Relaxed point defects in Ge3F8 (P21/c)

Each is one defect in a periodic cell, named by the atoms that it adds and removes. Nearby atoms may have rearranged, and its site needn't be the most stable one. Unless it was free, the lattice is the bulk crystal's, which may come from another functional.

Nb in place of one Ge atom (F64Ge23Nb, atomic moments summing to 0.9 μB), relaxed in r2SCAN+rVV10:
88
Lattice="0 -10.077 0 9.7193 -5.0385 -0.0039 0.1651 0 11.6969" pbc="T T T"
Nb 0.001 -10.075 0
Ge 0.001 -5.037 0
Ge 4.86 -5.047 0.003
F 1.576 -9.045 0.437
F 1.491 -4.148 0.419
F 6.311 -9.131 0.469
F 6.313 -4.108 0.475
F 5.64 -11.625 0.644
F 0.756 -6.588 0.699
F 5.625 -6.597 0.669
F 0.939 -1.666 0.734
F 4.122 -9.807 1.62
F 9.022 -9.734 1.634
F 4.117 -4.769 1.63
Ge 7.106 -12.169 1.933
F 8.963 -4.827 1.873
Ge 7.077 -7.165 1.995
Ge 2.285 -7.074 1.997
Ge 2.337 -2.128 2.059
F 1.711 -10.526 2.914
F 6.546 -10.507 2.883
F 0.866 -8.008 2.944
F 6.491 -5.495 2.909
F 1.689 -5.442 2.935
F 5.672 -2.946 2.924
F 5.642 -8.008 2.959
F 0.853 -2.949 3.01
Ge 0.25 -9.659 3.896
Ge 5.108 -9.688 3.896
Ge 0.24 -4.591 3.907
Ge 5.091 -4.596 3.88
F 8.108 -12.328 4.166
F 3.251 -7.258 4.215
F 8.066 -7.294 4.192
F 3.254 -2.247 4.271
F 1.763 -9.099 5.21
F 6.562 -9.108 5.18
F 1.709 -4.064 5.237
F 6.575 -4.059 5.151
F 5.927 -11.644 5.345
F 1.078 -6.617 5.41
F 5.893 -6.618 5.39
F 1.067 -1.574 5.424
Ge 7.381 -12.589 5.798
Ge 7.351 -7.554 5.839
Ge 2.536 -7.558 5.852
Ge 2.505 -2.523 5.894
F 8.819 -13.537 6.268
F 3.994 -8.493 6.301
F 8.809 -8.495 6.281
F 3.959 -3.467 6.347
F 3.31 -11.053 6.543
F 8.179 -11.048 6.454
F 3.325 -6.004 6.512
F 8.125 -6.013 6.481
F 6.631 -12.864 7.422
F 6.636 -7.854 7.477
F 1.821 -7.818 7.5
F 1.778 -2.785 7.526
Ge 4.795 -10.517 7.813
Ge 9.647 -10.521 7.786
Ge 9.636 -5.453 7.796
Ge 4.778 -5.424 7.797
F 9.033 -12.162 8.682
F 4.246 -7.104 8.732
F 9.021 -7.104 8.748
F 4.214 -12.166 8.768
F 8.198 -9.669 8.756
F 3.395 -9.617 8.783
F 3.34 -4.605 8.809
F 8.175 -4.586 8.778
Ge 7.55 -12.983 9.634
Ge 7.602 -8.037 9.695
Ge 2.81 -7.947 9.696
F 0.924 -10.284 9.819
Ge 2.78 -2.943 9.759
F 5.769 -10.344 10.061
F 0.863 -5.379 10.058
F 5.764 -5.305 10.071
F 8.947 -13.446 10.958
F 4.261 -8.515 11.022
F 9.13 -8.524 10.993
F 4.245 -3.488 11.048
F 3.572 -11.004 11.217
F 3.575 -5.982 11.223
F 8.395 -10.964 11.273
F 8.311 -6.066 11.255
Ge 5.026 -10.065 11.689

Nb in place of one Ge atom (F64Ge23Nb, charge +2, atomic moments summing to 0.9 μB), loosely relaxed in r2SCAN+rVV10:
88
Lattice="0 -10.077 0 9.7193 -5.0385 -0.0039 0.1651 0 11.6969" pbc="T T T"
Ge 4.779 -10.075 0
Ge 9.655 -10.133 0.06
Ge 9.654 -5.089 0.242
F 6.233 -9.1 0.44
F 6.213 -4.078 0.383
F 5.631 -11.611 0.54
F 5.626 -6.594 0.482
F 1.378 -4.112 0.516
F 1.363 -9.183 0.684
F 0.765 -6.631 0.703
F 0.723 -1.638 0.751
F 4.057 -4.845 1.581
F 4.096 -9.884 1.674
F 8.928 -9.897 1.68
Ge 6.95 -7.172 1.808
Ge 7.048 -12.137 1.914
Ge 2.207 -2.377 1.886
Ge 2.195 -7.202 2.021
F 9.049 -4.936 2.053
F 5.392 -7.896 2.746
F 6.426 -5.458 2.736
F 6.472 -10.441 2.776
F 5.533 -2.876 2.824
F 1.716 -10.674 2.883
F 1.657 -5.558 2.929
F 0.774 -3.036 2.994
F 0.702 -8.174 3.178
Ge 5.038 -4.565 3.73
Ge 5.107 -9.532 3.763
Ge 0.239 -4.723 4.003
F 8.054 -12.089 4.055
Nb 0.298 -9.939 4.062
F 3.245 -7.354 4.193
F 3.24 -2.224 4.212
F 8.549 -6.246 4.299
F 6.982 -8.648 4.633
F 6.583 -3.951 4.898
F 1.723 -3.996 5.217
F 1.765 -9.126 5.258
F 6.069 -6.441 5.338
F 1.071 -1.411 5.339
F 1.12 -6.595 5.359
F 8.973 -13.815 5.529
F 6.059 -11.535 5.557
Ge 7.465 -12.616 5.67
Ge 2.574 -2.488 5.844
Ge 2.573 -7.514 5.86
Ge 7.468 -7.375 5.854
F 8.994 -8.234 6.029
F 4.004 -8.469 6.325
F 4.005 -3.428 6.328
F 8.482 -11.312 6.478
F 3.315 -11.006 6.466
F 3.35 -5.971 6.453
F 8.098 -5.955 6.815
F 7.072 -13.242 7.281
F 6.693 -8.078 7.294
F 1.746 -2.681 7.419
F 1.784 -7.769 7.466
Ge 4.755 -10.428 7.819
Ge 4.775 -5.384 7.834
Ge 9.806 -10.703 7.974
Ge 9.681 -5.552 8.178
F 4.212 -12.153 8.736
F 8.232 -9.798 8.77
F 3.29 -9.627 8.794
F 4.198 -7.113 8.755
F 3.283 -4.572 8.754
F 9.206 -12.331 8.874
F 9.096 -7.246 8.878
F 8.221 -4.716 9.112
Ge 7.566 -8.222 9.69
Ge 2.767 -7.928 9.728
Ge 2.752 -2.879 9.682
Ge 7.662 -13.06 9.875
F 5.677 -10.257 10.042
F 5.66 -5.233 9.976
F 0.86 -5.338 10.13
F 0.766 -10.377 10.269
F 4.115 -3.48 11.043
F 8.976 -8.62 11.094
F 4.117 -8.526 11.118
F 8.399 -11.102 11.241
F 3.499 -11.02 11.239
F 3.504 -5.997 11.185
F 8.971 -13.629 11.381
F 8.335 -5.996 11.599
Ge 4.941 -5.029 11.624

Nb in place of one Ge atom (F64Ge23Nb, charge +1), relaxed in HSE06:
88
Lattice="0 -10.077 0 9.7193 -5.0385 -0.0039 0.1651 0 11.6969" pbc="T T T"
Nb 0.002 -10.075 0
Ge 4.84 -10.074 0.003
Ge 0.001 -5.037 0
F 1.456 -4.099 0.402
F 6.333 -4.102 0.439
F 1.541 -9.075 0.487
F 6.287 -9.137 0.47
F 5.653 -6.584 0.646
F 5.627 -11.621 0.654
F 0.804 -6.563 0.697
F 0.807 -1.587 0.722
F 4.119 -9.818 1.642
F 9.028 -9.753 1.641
F 4.149 -4.762 1.621
F 8.928 -4.7 1.704
Ge 7.102 -12.152 1.919
Ge 7.061 -7.212 1.982
Ge 2.316 -7.034 2.023
Ge 2.391 -2.133 2.205
F 1.698 -10.524 2.935
F 6.542 -10.507 2.894
F 6.542 -5.507 2.896
F 1.703 -5.417 2.947
F 5.689 -2.957 2.932
F 0.893 -7.999 2.964
F 5.619 -8.006 2.956
F 0.842 -2.938 3.013
Ge 5.089 -9.693 3.88
Ge 0.214 -4.6 3.892
Ge 5.136 -4.625 3.867
Ge 0.308 -9.594 3.992
F 8.126 -12.333 4.166
F 3.245 -7.255 4.224
F 8.054 -7.328 4.186
F 3.189 -2.243 4.223
F 1.759 -9.084 5.233
F 6.538 -9.127 5.185
F 6.594 -4.055 5.181
F 1.675 -4.036 5.244
F 5.943 -11.668 5.39
F 1.088 -6.611 5.422
F 5.906 -6.622 5.391
F 1.053 -1.549 5.437
Ge 7.406 -12.591 5.789
Ge 7.334 -7.592 5.821
Ge 2.553 -7.52 5.871
Ge 2.48 -2.521 5.904
F 8.834 -13.562 6.256
F 3.981 -8.49 6.299
F 8.799 -8.501 6.271
F 3.943 -3.444 6.301
F 8.211 -11.075 6.449
F 3.292 -11.057 6.51
F 3.349 -5.985 6.507
F 8.127 -6.027 6.459
F 6.697 -12.869 7.469
F 6.641 -7.856 7.468
F 1.833 -7.784 7.506
F 1.76 -2.779 7.527
Ge 9.578 -5.517 7.7
Ge 4.751 -10.488 7.826
Ge 9.673 -10.513 7.8
Ge 4.797 -5.418 7.813
F 9.045 -12.174 8.679
F 8.183 -9.695 8.745
F 4.266 -7.106 8.736
F 8.993 -7.112 8.729
F 4.197 -12.155 8.759
F 3.345 -9.605 8.795
F 3.345 -4.605 8.798
F 8.187 -4.588 8.757
Ge 7.497 -12.978 9.489
Ge 7.571 -8.078 9.668
Ge 2.825 -7.9 9.71
Ge 2.783 -2.96 9.773
F 0.96 -10.41 9.988
F 5.766 -5.294 10.049
F 5.737 -10.351 10.07
F 0.858 -5.36 10.051
F 9.08 -13.525 10.969
F 4.234 -8.528 11.044
F 9.082 -8.55 10.994
F 4.258 -3.491 11.038
F 3.599 -5.975 11.222
F 8.346 -6.036 11.206
F 3.552 -11.01 11.252
F 8.431 -11.014 11.289
Ge 5.046 -5.038 11.688

Nb in place of one Ge atom (F64Ge23Nb, atomic moments summing to 0.9 μB), loosely relaxed in HSE06:
88
Lattice="0 -10.077 0 9.7193 -5.0385 -0.0039 0.1651 0 11.6969" pbc="T T T"
Nb 0.002 -10.075 -0.001
Ge 0.001 -5.037 0
Ge 4.862 -5.047 0.002
F 1.554 -9.043 0.424
F 1.481 -4.14 0.409
F 6.303 -9.125 0.459
F 6.307 -4.104 0.463
F 5.648 -11.613 0.643
F 0.762 -6.577 0.699
F 5.635 -6.585 0.668
F 0.94 -1.641 0.722
F 4.128 -9.806 1.622
F 9.028 -9.736 1.634
F 4.125 -4.771 1.63
Ge 7.106 -12.165 1.937
F 8.979 -4.829 1.855
Ge 7.081 -7.163 1.999
Ge 2.282 -7.076 2
Ge 2.333 -2.124 2.053
F 1.713 -10.526 2.912
F 6.549 -10.506 2.886
F 0.861 -8.007 2.94
F 6.496 -5.494 2.911
F 1.69 -5.443 2.937
F 5.671 -2.946 2.922
F 5.642 -8.006 2.958
F 0.85 -2.95 3.004
Ge 0.249 -9.66 3.885
Ge 5.109 -9.684 3.894
Ge 0.24 -4.589 3.903
Ge 5.091 -4.595 3.876
F 8.101 -12.327 4.168
F 3.242 -7.26 4.214
F 8.061 -7.292 4.193
F 3.245 -2.249 4.266
F 1.754 -9.09 5.21
F 6.556 -9.097 5.183
F 1.703 -4.054 5.238
F 6.569 -4.048 5.152
F 5.934 -11.641 5.352
F 1.083 -6.614 5.421
F 5.902 -6.614 5.401
F 1.074 -1.571 5.435
Ge 7.38 -12.589 5.8
Ge 7.354 -7.553 5.841
Ge 2.533 -7.559 5.851
Ge 2.506 -2.523 5.892
F 8.812 -13.541 6.258
F 3.985 -8.498 6.29
F 8.804 -8.499 6.27
F 3.952 -3.471 6.339
F 3.317 -11.064 6.54
F 8.184 -11.058 6.453
F 3.33 -6.016 6.508
F 8.133 -6.022 6.481
F 6.641 -12.862 7.426
F 6.644 -7.852 7.477
F 1.826 -7.82 7.499
F 1.785 -2.786 7.524
Ge 4.795 -10.518 7.817
Ge 9.647 -10.523 7.789
Ge 9.637 -5.452 7.806
Ge 4.777 -5.428 7.798
F 9.036 -12.162 8.688
F 4.246 -7.106 8.733
F 4.215 -12.166 8.771
F 8.197 -9.668 8.754
F 3.391 -9.618 8.781
F 9.026 -7.104 8.752
F 3.336 -4.606 8.806
F 8.173 -4.585 8.78
Ge 7.554 -12.987 9.639
Ge 7.605 -8.035 9.692
Ge 2.806 -7.948 9.692
F 0.907 -10.282 9.836
Ge 2.779 -2.947 9.755
F 5.761 -10.342 10.062
F 0.858 -5.377 10.059
F 5.757 -5.306 10.07
F 8.947 -13.47 10.97
F 4.252 -8.526 11.023
F 9.124 -8.535 10.993
F 4.238 -3.5 11.049
F 3.579 -11.008 11.229
F 3.583 -5.987 11.233
F 8.404 -10.972 11.284
F 8.333 -6.067 11.267
Ge 5.025 -10.065 11.69

Nb in place of one Ge atom (F64Ge23Nb, charge -1), loosely relaxed in HSE06:
88
Lattice="0 -10.077 0 9.7193 -5.0385 -0.0039 0.1651 0 11.6969" pbc="T T T"
Ge 4.794 -10.146 0.016
Ge 0.011 -5.022 0.092
F 6.284 -4.131 0.345
F 6.234 -9.179 0.42
F 1.627 -9.095 0.547
F 5.628 -6.6 0.51
F 1.46 -4.079 0.529
F 5.582 -11.659 0.594
F 0.836 -6.544 0.792
F 0.837 -1.587 0.774
F 4.064 -4.797 1.476
F 4.054 -9.871 1.62
F 8.985 -4.683 1.7
F 9.049 -9.769 1.763
Ge 7.005 -7.251 1.929
Ge 7.155 -12.252 2.048
Ge 2.377 -7.034 2.077
Ge 2.408 -2.151 2.173
F 6.503 -5.507 2.764
F 6.525 -10.57 2.879
F 1.732 -10.547 2.931
F 5.61 -7.957 2.855
F 5.601 -3.004 2.877
F 0.944 -8.012 2.973
F 1.712 -5.423 3.003
F 0.855 -2.94 3.028
Ge 5.059 -4.728 3.792
F 8.048 -12.433 3.927
Ge 0.199 -4.584 3.894
Ge 0.337 -9.622 3.977
Ge 5.137 -9.929 4.107
F 3.258 -7.246 4.191
F 8.059 -7.227 4.18
F 3.17 -2.247 4.214
F 6.375 -4.225 5.008
F 1.871 -9.123 5.147
F 6.658 -9.12 5.142
F 5.725 -11.442 5.202
F 1.671 -4.023 5.266
F 1.1 -6.664 5.398
F 5.857 -6.693 5.369
F 1.051 -1.527 5.431
Ge 7.343 -12.608 5.796
Ge 2.578 -7.549 5.841
Ge 7.352 -7.537 5.813
Ge 2.476 -2.504 5.909
F 9.277 -13.889 6.302
F 4.019 -8.496 6.268
F 8.86 -8.351 6.264
F 3.948 -3.431 6.284
F 8.415 -10.834 6.396
F 3.278 -11.056 6.496
F 3.357 -6.001 6.458
F 8.032 -5.953 6.484
F 6.647 -7.875 7.444
F 1.867 -7.825 7.474
Ge 9.573 -5.197 7.545
F 1.758 -2.793 7.528
Ge 9.64 -10.439 7.756
Ge 4.81 -5.422 7.775
Ge 4.776 -10.531 7.946
F 6.374 -12.574 8.071
F 8.978 -12.09 8.612
F 4.264 -7.106 8.695
F 3.314 -4.626 8.712
F 8.147 -4.445 8.671
F 8.142 -9.689 8.794
F 3.337 -9.567 8.795
F 8.985 -7.199 8.848
F 3.964 -2.023 8.791
Ge 7.43 -12.855 9.582
Ge 7.588 -8.029 9.662
Ge 2.832 -7.881 9.724
Ge 2.618 -3.047 9.711
F 5.736 -5.294 9.936
F 1.074 -10.511 10.041
F 5.652 -10.411 10.029
F 0.901 -5.346 10.184
F 4.195 -3.537 10.925
F 9.366 -13.464 10.952
F 4.207 -8.571 11.021
F 9.071 -8.552 11.138
F 3.577 -6.023 11.098
F 3.49 -11.044 11.233
F 8.373 -5.929 11.196
F 8.458 -11.017 11.409
Ge 5.015 -5.06 11.583
Nb 0.241 -10.055 11.681

Nb in place of one Ge atom (F64Ge23Nb, charge -2, atomic moments summing to 0.9 μB), loosely relaxed in HSE06:
88
Lattice="0 -10.077 0 9.7193 -5.0385 -0.0039 0.1651 0 11.6969" pbc="T T T"
Ge 4.794 -9.986 0.048
Nb 0.021 -0.04 0.033
F 1.606 -9.082 0.382
F 1.51 -4.151 0.375
F 6.669 -8.874 0.462
F 6.348 -4.2 0.462
F 5.842 -11.738 0.62
F 0.754 -6.566 0.678
F 5.553 -6.638 0.665
F 0.892 -1.669 0.753
F 9.045 -9.694 1.594
F 4.13 -4.766 1.613
Ge 7.041 -7.513 1.761
Ge 7.11 -12.251 1.908
F 8.971 -4.752 1.868
Ge 2.274 -7.029 2.031
Ge 2.471 -2.05 2.212
F 3.979 -10.559 2.404
F 5.565 -8.23 2.787
F 6.569 -10.608 2.913
F 1.546 -10.541 2.939
F 0.834 -7.983 2.901
F 1.668 -5.422 2.922
F 5.678 -2.997 2.947
F 6.491 -5.507 2.965
F 0.818 -2.961 3.066
Ge 5.053 -9.874 3.927
Ge 0.117 -9.615 3.866
Ge 5.158 -4.694 3.879
Ge 0.191 -4.518 3.92
F 3.204 -7.252 4.122
F 8.164 -12.39 4.261
F 8.192 -7.304 4.283
F 3.165 -2.214 4.27
F 1.713 -9.05 5.145
F 6.722 -9.142 5.241
F 6.602 -4.09 5.237
F 1.047 -6.579 5.319
F 1.649 -3.997 5.274
F 5.958 -11.702 5.392
F 5.948 -6.685 5.4
F 1.012 -1.509 5.433
Ge 2.494 -7.521 5.782
Ge 7.402 -12.63 5.862
Ge 7.409 -7.601 5.865
Ge 2.437 -2.453 5.943
F 3.937 -8.438 6.229
F 3.89 -3.413 6.339
F 8.829 -13.578 6.366
F 8.88 -8.497 6.392
F 3.284 -5.952 6.354
F 8.209 -11.095 6.508
F 3.272 -11.024 6.511
F 8.129 -6.036 6.547
F 1.748 -7.746 7.402
F 6.654 -12.867 7.495
F 6.68 -7.88 7.519
F 1.687 -2.704 7.538
Ge 4.685 -5.297 7.717
Ge 9.688 -10.528 7.821
Ge 9.643 -5.465 7.818
Ge 4.811 -10.448 7.97
F 4.192 -7.037 8.536
F 9.051 -12.173 8.732
F 3.314 -9.571 8.745
F 3.304 -4.63 8.714
F 4.164 -12.102 8.784
F 8.209 -9.69 8.766
F 9.004 -7.097 8.756
F 8.193 -4.589 8.842
Ge 7.575 -12.994 9.689
Ge 7.575 -8.044 9.656
Ge 2.823 -7.785 9.656
F 0.904 -10.411 9.868
F 5.703 -10.303 9.959
F 0.866 -5.405 10.029
Ge 2.765 -2.688 10.019
F 5.751 -5.373 10.069
F 4.285 -8.255 10.701
F 9.197 -8.524 10.92
F 8.975 -13.475 11.002
F 4.326 -3.485 11.037
F 3.329 -11.263 11.093
F 3.53 -5.907 11.211
F 8.42 -10.951 11.251
F 8.324 -6.088 11.313
Ge 5.029 -5.069 11.686
Ge 0.186 -5.021 11.664

Nb in place of one Ge atom (F64Ge23Nb, charge -3), loosely relaxed in HSE06:
88
Lattice="0 -10.077 0 9.7193 -5.0385 -0.0039 0.1651 0 11.6969" pbc="T T T"
Nb 9.403 -14.948 0.015
F 7.684 -14.001 0.091
Ge 4.992 -4.893 0.059
F 1.421 -4.025 0.42
F 5.733 -6.864 0.55
F 1.34 -9.189 0.595
F 6.437 -9.232 0.585
F 0.929 -6.514 0.58
F 5.92 -12.075 0.752
F 0.575 -1.528 0.832
F 9.017 -9.899 1.626
Ge 7.014 -7.672 1.631
F 4.17 -10.19 1.795
F 8.936 -4.833 1.916
Ge 2.12 -2.04 1.951
Ge 7.22 -12.307 2.061
Ge 2.561 -6.925 2.152
F 3.859 -5.385 2.198
F 5.499 -8.197 2.85
F 6.536 -10.619 2.93
F 6.437 -5.561 2.908
F 1.639 -10.517 2.962
F 0.804 -8.035 3.025
F 1.529 -5.492 2.966
F 5.736 -3.097 2.98
F 0.721 -2.977 2.959
Ge 4.957 -9.851 3.712
Ge 5.127 -4.798 3.93
Ge 0.124 -4.563 3.899
Ge 0.216 -9.548 3.959
F 8.132 -7.297 4.204
F 3.21 -7.22 4.193
F 3.178 -2.217 4.216
F 8.189 -12.325 4.285
F 1.66 -4.04 5.136
F 6.578 -9.102 5.166
F 1.756 -9.032 5.239
F 6.688 -4.064 5.326
F 0.97 -1.576 5.342
F 5.969 -11.692 5.428
F 1.048 -6.581 5.414
F 5.925 -6.639 5.401
Ge 7.369 -7.601 5.774
Ge 2.432 -2.487 5.842
Ge 7.424 -12.59 5.887
Ge 2.517 -7.488 5.898
F 3.968 -8.454 6.269
F 8.832 -8.517 6.274
F 3.888 -3.368 6.338
F 8.873 -13.507 6.39
F 3.327 -5.986 6.446
F 3.093 -11.012 6.524
F 8.224 -11.014 6.461
F 8.139 -6.055 6.489
F 1.621 -2.825 7.401
F 6.671 -7.903 7.459
F 1.801 -7.742 7.508
F 6.723 -12.777 7.57
Ge 9.79 -10.393 7.683
Ge 4.689 -10.317 7.797
Ge 9.634 -5.573 7.776
Ge 4.877 -5.277 7.996
F 9.149 -12.032 8.559
F 8.986 -7.089 8.649
F 8.341 -9.609 8.691
F 3.351 -9.497 8.836
F 3.353 -4.671 8.762
F 8.243 -4.544 8.808
F 4.207 -11.915 8.914
F 4.447 -7.068 8.88
F 5.988 -9.687 9.425
Ge 7.314 -8.166 9.502
Ge 7.743 -12.852 9.559
F 5.776 -5.024 9.865
Ge 2.938 -7.607 9.981
F 0.9 -5.304 10.014
Ge 2.661 -2.58 9.965
F 0.702 -0.542 10.125
F 9.676 -13.385 10.515
F 4.036 -3.336 11.019
F 9.005 -8.669 11.061
F 2.948 -11.234 11.226
F 8.495 -11.146 11.233
F 4.047 -8.513 11.228
F 3.67 -5.961 11.219
F 8.3 -6.257 11.352
Ge 4.997 -10.344 11.602
Ge 0.189 -5.068 11.661

S in place of one Ge atom (F64Ge23S, charge +2), loosely relaxed in r2SCAN+rVV10:
88
Lattice="0 -10.077 0 9.7193 -5.0385 -0.0039 0.1651 0 11.6969" pbc="T T T"
Ge 4.758 -10.08 0.025
F 8.307 -5.714 0.022
F 6.206 -9.129 0.492
F 6.229 -4.07 0.508
F 1.453 -3.964 0.465
F 5.596 -6.569 0.597
F 0.927 -6.43 0.599
F 5.57 -11.633 0.656
F 0.816 -1.48 0.731
F 1.207 -9.098 0.844
F 9.015 -9.766 1.602
F 3.965 -4.892 1.579
Ge 2.284 -2.534 1.615
F 4.038 -9.852 1.684
Ge 2.632 -6.677 1.653
Ge 7.008 -12.194 1.952
Ge 7.033 -7.249 1.971
F 9.139 -4.98 2.747
F 1.747 -5.408 2.838
F 6.469 -10.54 2.89
F 5.574 -8.02 2.945
F 6.487 -5.535 2.874
F 0.869 -2.941 2.877
F 5.626 -3.008 2.952
F 1.61 -10.249 3.246
F 0.592 -8.199 3.36
Ge 5.005 -9.71 3.844
S 0.389 -9.614 3.935
Ge 0.276 -4.554 3.89
Ge 5.146 -4.674 3.974
F 8.047 -12.344 4.182
F 8.095 -7.363 4.167
F 3.217 -7.294 4.162
F 3.233 -2.156 4.16
F 1.75 -4.031 5.145
F 6.542 -9.148 5.181
F 6.599 -4.113 5.202
F 1.727 -9.079 5.295
F 1.103 -6.561 5.42
F 5.928 -6.635 5.374
F 1.053 -1.584 5.408
F 5.913 -11.698 5.457
Ge 7.389 -12.618 5.833
Ge 7.353 -7.631 5.795
Ge 2.581 -7.484 5.829
Ge 2.562 -2.48 5.783
F 8.848 -13.577 6.239
F 4.002 -3.433 6.242
F 4.002 -8.458 6.286
F 8.824 -8.538 6.28
F 8.154 -6.055 6.44
F 3.398 -5.952 6.441
F 8.206 -11.073 6.467
F 3.322 -11.02 6.483
F 1.853 -2.8 7.448
F 6.735 -12.906 7.512
F 6.661 -7.863 7.468
F 1.875 -7.718 7.5
Ge 9.644 -10.485 7.725
Ge 9.597 -5.522 7.657
Ge 4.799 -10.493 7.768
Ge 4.844 -5.456 7.774
F 4.221 -12.173 8.69
F 9.122 -12.163 8.679
F 3.336 -9.63 8.732
F 4.247 -7.121 8.731
F 9.017 -7.138 8.724
F 3.367 -4.627 8.728
F 8.163 -9.687 8.764
F 8.246 -4.64 8.776
Ge 2.71 -2.949 9.495
Ge 7.668 -13.016 9.601
Ge 7.524 -8.054 9.574
Ge 2.736 -7.972 9.557
F 1.074 -10.486 10.033
F 5.76 -5.294 10.017
F 5.657 -10.327 10.085
F 0.907 -5.181 10.064
F 9.312 -13.575 10.903
F 9.036 -8.482 11.044
F 4.164 -3.532 11.048
F 4.077 -8.563 11.104
F 8.445 -11.055 11.219
F 3.525 -5.998 11.243
F 3.475 -11.053 11.287
Ge 0.333 -10.061 11.541
Ge 9.816 -10.021 11.644
Ge 5.024 -5.024 11.625

S in place of one Ge atom (F64Ge23S), loosely relaxed in r2SCAN+rVV10:
88
Lattice="0 -10.077 0 9.7193 -5.0385 -0.0039 0.1651 0 11.6969" pbc="T T T"
Ge 4.931 -4.905 0.086
F 1.734 -4.079 0.21
F 6.253 -9.098 0.364
F 6.355 -3.925 0.52
F 1.216 -9.19 0.617
F 0.824 -1.579 0.633
F 5.639 -11.572 0.666
F 5.995 -6.359 0.83
F 1.078 -6.507 0.858
F 8.085 -7.741 1.139
F 8.542 -5.247 1.486
F 4.103 -9.813 1.641
F 4.215 -4.623 1.708
F 9.412 -9.609 1.787
Ge 2.657 -1.618 1.846
Ge 7.199 -12.17 2.184
Ge 7.247 -6.635 2.161
Ge 1.724 -8.26 2.601
F 1.668 -3.431 2.643
F 9.687 -13.279 2.803
F 1.663 -10.42 2.781
F 6.629 -10.385 2.896
F 5.979 -7.787 2.856
F 6.588 -5.194 3.031
F 5.54 -12.825 3.075
Ge 0.147 -3.813 3.457
Ge 5.261 -9.473 3.893
S 8.74 -6.972 3.894
Ge 4.845 -4.352 3.989
F 9.296 -10.31 4.135
F 7.83 -12.373 4.223
F 3.125 -1.909 4.198
F 3.361 -6.716 4.296
F 1.835 -8.691 4.822
F 1.337 -3.651 4.989
F 6.775 -9.071 5.11
F 6.087 -6.622 5.259
F 6.314 -3.987 5.372
F 5.865 -11.534 5.534
F 1.05 -1.209 5.641
F 1.246 -6.344 5.722
Ge 2.663 -7.413 5.804
Ge 2.427 -2.301 5.825
Ge 7.282 -12.578 5.922
Ge 7.432 -7.542 5.943
F 4.121 -8.447 6.049
F 3.778 -3.461 5.991
F 8.709 -13.557 6.295
F 8.877 -8.468 6.377
F 8.175 -11.067 6.525
F 3.374 -10.998 6.57
F 8.123 -5.969 6.604
F 3.561 -6.019 6.714
F 2.038 -7.971 7.429
F 1.823 -2.832 7.433
F 6.59 -7.871 7.468
F 6.617 -12.788 7.597
Ge 9.685 -10.554 7.751
Ge 9.639 -5.396 7.818
Ge 4.875 -10.517 7.89
Ge 4.969 -5.563 8.006
F 9.136 -12.254 8.743
F 4.248 -12.199 8.706
F 9.125 -7.137 8.683
F 3.387 -9.687 8.838
F 8.245 -9.746 8.803
F 8.146 -4.57 8.816
F 4.344 -7.185 8.879
F 3.47 -4.639 8.868
Ge 7.643 -12.991 9.718
Ge 2.766 -8.029 9.682
Ge 2.802 -2.994 9.696
Ge 7.84 -8.074 9.868
F 5.704 -10.415 10.015
F 1.084 -5.624 10.045
F 0.971 -10.3 10.074
F 5.878 -5.249 10.183
F 9.446 -8.671 10.851
F 8.464 -6.116 10.918
F 4.294 -3.426 11.029
F 9.004 -13.689 11.137
F 4.147 -8.585 11.07
F 3.524 -11.01 11.276
F 3.81 -6.028 11.389
F 8.645 -10.96 11.531
Ge 9.802 -5.192 11.632
Ge 5.034 -10.087 11.669
Ge 0.517 -5.155 11.679

S in place of one Ge atom (F64Ge23S, charge +1, atomic moments summing to 0.8 μB), loosely relaxed in r2SCAN+rVV10:
88
Lattice="0 -10.077 0 9.7193 -5.0385 -0.0039 0.1651 0 11.6969" pbc="T T T"
Ge 4.789 -10.076 0.017
F 1.382 -9.162 0.549
F 6.258 -9.163 0.457
F 6.284 -4.081 0.504
F 1.495 -4.023 0.487
F 0.965 -6.482 0.629
F 5.579 -11.649 0.679
F 5.635 -6.555 0.652
F 0.757 -1.586 0.687
F 9.061 -9.82 1.637
F 4.023 -4.878 1.62
F 8.872 -4.835 1.581
Ge 2.222 -2.472 1.602
F 4.101 -9.809 1.683
Ge 2.695 -6.705 1.66
Ge 7.013 -12.181 1.927
Ge 7.166 -7.119 2.044
F 0.404 -7.915 2.812
F 6.51 -10.531 2.898
F 5.673 -7.982 2.941
F 6.561 -5.482 2.936
F 1.812 -5.434 2.862
F 0.869 -2.977 2.899
F 5.65 -2.999 2.98
F 1.275 -10.013 3.242
Ge 5.044 -9.645 3.822
S 0.164 -9.091 3.791
Ge 0.335 -4.598 3.927
Ge 5.153 -4.639 4.015
F 3.216 -2.141 4.141
F 3.19 -7.501 4.221
F 8.098 -7.319 4.169
F 8.173 -12.42 4.263
F 6.557 -9.108 5.19
F 1.79 -4.066 5.157
F 6.611 -4.105 5.232
F 5.973 -11.685 5.383
F 1.098 -6.657 5.39
F 5.949 -6.611 5.381
F 1.056 -1.628 5.468
F 1.717 -9.165 5.578
Ge 7.382 -7.597 5.822
Ge 2.58 -2.478 5.775
Ge 7.39 -12.617 5.897
Ge 2.545 -7.606 5.91
F 4.028 -3.444 6.186
F 8.834 -8.547 6.26
F 8.823 -13.583 6.365
F 4.028 -8.476 6.437
F 3.378 -6.022 6.43
F 8.193 -11.07 6.509
F 3.378 -11.045 6.484
F 8.208 -6.047 6.451
F 6.644 -12.875 7.518
F 6.68 -7.826 7.479
F 1.926 -2.83 7.474
F 1.848 -7.642 7.616
Ge 9.633 -5.471 7.744
Ge 4.8 -10.452 7.797
Ge 9.626 -10.498 7.821
Ge 4.81 -5.577 7.802
F 4.23 -12.183 8.695
F 9.092 -7.163 8.712
F 3.371 -4.64 8.741
F 9.067 -12.161 8.755
F 3.289 -9.68 8.771
F 8.193 -9.658 8.818
F 4.185 -7.147 8.806
F 8.192 -4.633 8.768
Ge 2.716 -2.945 9.472
Ge 7.614 -13.056 9.685
Ge 2.663 -8.054 9.662
Ge 7.637 -7.954 9.7
F 5.75 -5.337 10.042
F 0.925 -10.366 10.093
F 5.667 -10.364 10.076
F 0.935 -5.256 10.089
F 9.086 -13.577 11.011
F 4.135 -8.555 11.083
F 9.106 -8.53 11.069
F 4.193 -3.554 11.072
F 8.436 -6.018 11.182
F 3.515 -11.055 11.299
F 8.459 -11.065 11.26
F 3.537 -6.015 11.321
Ge 9.862 -10.074 11.68
Ge 5.054 -5.03 11.659
Ge 9.852 -5.041 11.68
